Relaxed crystal structures

Cs2HgPdCl6 (I4/mmm), relaxed in PBE:
{"group": "I4/mmm", "cell": {"a": 7.657, "c": 10.977}, "sites": [["Cs", "4d", 0, 0.5, 0.25], ["Hg", "2a", 0, 0, 0], ["Pd", "2b", 0, 0, 0.5], ["Cl", "4e", 0, 0, 0.2139], ["Cl", "8h", 0.2842, 0.2842, 0]]}

CsSbCl6 (C2/c), relaxed in PBE:
{"group": "C2/c", "cell": {"a": 12.675, "b": 6.941, "c": 12.897, "beta": 103.29}, "sites": [["Cs", "4e", 0, 0.3807, 0.25], ["Sb", "4c", 0.25, 0.25, 0], ["Cl", "8f", 0.4201, 0.366, 0.108], ["Cl", "8f", 0.1585, 0.5361, 0.0402], ["Cl", "8f", 0.2131, 0.09, 0.1547]]}

Cs2KRhCl6 (Fm-3m), relaxed in PBE:
{"group": "Fm-3m", "cell": {"a": 10.799}, "sites": [["Cs", "8c", 0.25, 0.25, 0.25], ["Rh", "4a", 0, 0, 0], ["K", "4b", 0.5, 0.5, 0.5], ["Cl", "24e", 0.2193, 0, 0]]}
